Relaxed surfaces of Ge3Se4 (R-3m)

Miller indices refer to the conventional cell with roughly a = 3.8 Å, c = 37.1 Å. A slab's termination, or an adsorbate's site, needn't be the most stable one. Unless it was free, the lattice is the bulk crystal's, which may come from another functional.

A (0001) slab (Ge3Se4), relaxed in r2SCAN+D3(BJ):
7
Lattice="3.7796 0 0 -1.8898 3.2733 0 0 0 23.3877" pbc="T T F"
Se 0 0 6.902
Ge 0 2.182 8.265
Se 1.89 1.091 10.144
Ge 0 0 11.694
Se 0 2.182 13.244
Ge 1.89 1.091 15.123
Se 0 0 16.486
